Relaxed structures: P63/mmc Co(0001) on P63/mmc TlInS2(0001)

9 cells of Co(0001) on 4 of TlInS2(0001), with [2-1-10] along [11-20]; the film is strained by +3.9% and +3.9% in the plane and −4.2% along its normal. The learned potential PET-MAD placed the film on the substrate, for up to three pairs of terminations. DFT then relaxed up to 6 Å on each side of the interface, with the rest of the substrate held and the rest of the film rigid, and the same atoms of each slab alone.

The interface (Co54In12S24Tl12), relaxed in r2SCAN+rVV10:
102
Lattice="-7.6843 0 0 3.8422 -6.6548 0 0 0 48" pbc="T T F"
Tl -1.889 -5.525 7.368
Tl -3.81 -2.198 7.368
S -3.827 -4.425 9.306
S -0.015 -4.443 9.343
S -5.748 -1.098 9.306
S -1.936 -1.115 9.343
In 0.019 -6.643 10.764
In -1.902 -3.315 10.764
In 1.902 -3.336 10.765
In -0.019 -0.008 10.765
S -1.944 -5.557 12.204
S 1.937 -5.534 12.209
S -3.865 -2.229 12.204
S 0.016 -2.207 12.209
Tl -3.842 -4.436 14.481
Tl 0 -4.436 14.481
Tl -5.763 -1.109 14.481
Tl -1.921 -1.109 14.481
S -1.921 -5.546 16.754
S 1.921 -5.546 16.754
S -3.842 -2.218 16.754
S 0 -2.218 16.754
In -1.921 -3.327 18.198
In 1.921 -3.327 18.198
In -3.842 0 18.198
In 0 0 18.198
S -3.842 -4.436 19.642
S 0 -4.436 19.642
S -5.763 -1.109 19.642
S -1.921 -1.109 19.642
Tl -1.921 -5.546 21.915
Tl 1.921 -5.546 21.915
Tl -3.842 -2.218 21.915
Tl 0 -2.218 21.915
S -3.848 -4.437 24.131
S -0.007 -4.437 24.14
S -1.926 -1.111 24.139
S -5.753 -1.101 24.16
In -1.928 -3.328 25.532
In 0.031 -6.637 25.569
In 1.901 -3.339 25.597
In -0.022 -0.005 25.597
S -1.921 -5.545 27.018
S 1.942 -5.529 27.026
S -3.844 -2.218 27.02
S -0.01 -2.218 27.011
Tl -3.784 -4.408 28.791
Tl -5.882 -1.185 28.777
Co -2.294 -5.058 31.087
Co 0.26 -5.058 31.09
Co 2.812 -5.061 31.122
Co -3.581 -2.83 31.09
Co -1.023 -2.839 31.089
Co 1.55 -2.838 31.113
Co -4.859 -0.617 31.11
Co -2.302 -0.619 31.09
Co 0.262 -0.609 31.112
Co -3.576 -5.799 32.981
Co -1.018 -5.791 32.969
Co 1.539 -5.8 32.969
Co -4.862 -3.572 32.981
Co -2.294 -3.576 32.966
Co 0.264 -3.578 32.963
Co -6.146 -1.362 32.984
Co -3.575 -1.361 32.97
Co -1.017 -1.36 32.963
Co -2.295 -5.054 34.987
Co 0.264 -5.056 34.985
Co 2.825 -5.056 34.986
Co -3.575 -2.838 34.987
Co -1.015 -2.836 34.982
Co 1.543 -2.839 34.991
Co -4.854 -0.617 34.984
Co -2.297 -0.62 34.985
Co 0.263 -0.62 34.99
Co -3.578 -5.795 36.913
Co -1.016 -5.795 36.913
Co 1.545 -5.795 36.913
Co -4.859 -3.577 36.913
Co -2.297 -3.577 36.913
Co 0.264 -3.577 36.913
Co -6.139 -1.359 36.913
Co -3.578 -1.359 36.913
Co -1.016 -1.359 36.913
Co -2.297 -5.056 38.83
Co 0.264 -5.056 38.83
Co 2.826 -5.056 38.83
Co -3.578 -2.838 38.83
Co -1.016 -2.838 38.83
Co 1.545 -2.838 38.83
Co -4.859 -0.619 38.83
Co -2.297 -0.619 38.83
Co 0.264 -0.619 38.83
Co -3.578 -5.795 40.746
Co -1.016 -5.795 40.746
Co 1.545 -5.795 40.746
Co -4.859 -3.577 40.746
Co -2.297 -3.577 40.746
Co 0.264 -3.577 40.746
Co -6.139 -1.359 40.746
Co -3.578 -1.359 40.746
Co -1.016 -1.359 40.746

The strained slab of P63/mmc Co(0001) alone (Co54), relaxed in r2SCAN+rVV10:
54
Lattice="-7.6843 0 0 3.8422 -6.6548 0 0 0 23.04" pbc="T T F"
Co -2.296 -5.054 6.681
Co 0.265 -5.054 6.681
Co 2.827 -5.054 6.681
Co -3.577 -2.836 6.681
Co -1.016 -2.836 6.681
Co 1.546 -2.836 6.681
Co -4.858 -0.617 6.681
Co -2.296 -0.617 6.681
Co 0.265 -0.617 6.681
Co -3.577 -5.793 8.551
Co -1.015 -5.793 8.551
Co 1.546 -5.793 8.551
Co -4.857 -3.575 8.551
Co -2.296 -3.575 8.551
Co 0.265 -3.575 8.551
Co -6.138 -1.357 8.551
Co -3.577 -1.357 8.551
Co -1.015 -1.357 8.551
Co -2.294 -5.055 10.557
Co 0.267 -5.055 10.557
Co 2.829 -5.055 10.557
Co -3.575 -2.837 10.557
Co -1.013 -2.837 10.557
Co 1.548 -2.837 10.557
Co -4.856 -0.619 10.557
Co -2.294 -0.619 10.557
Co 0.267 -0.619 10.557
Co -3.576 -5.794 12.478
Co -1.015 -5.794 12.478
Co 1.547 -5.794 12.478
Co -4.857 -3.575 12.478
Co -2.295 -3.575 12.478
Co 0.266 -3.575 12.478
Co -6.138 -1.357 12.478
Co -3.576 -1.357 12.478
Co -1.015 -1.357 12.478
Co -2.295 -5.054 14.395
Co 0.266 -5.054 14.395
Co 2.828 -5.054 14.395
Co -3.576 -2.836 14.395
Co -1.015 -2.836 14.395
Co 1.547 -2.836 14.395
Co -4.857 -0.618 14.395
Co -2.295 -0.618 14.395
Co 0.266 -0.618 14.395
Co -3.576 -5.794 16.311
Co -1.015 -5.794 16.311
Co 1.547 -5.794 16.311
Co -4.857 -3.575 16.311
Co -2.295 -3.575 16.311
Co 0.266 -3.575 16.311
Co -6.138 -1.357 16.311
Co -3.576 -1.357 16.311
Co -1.015 -1.357 16.311
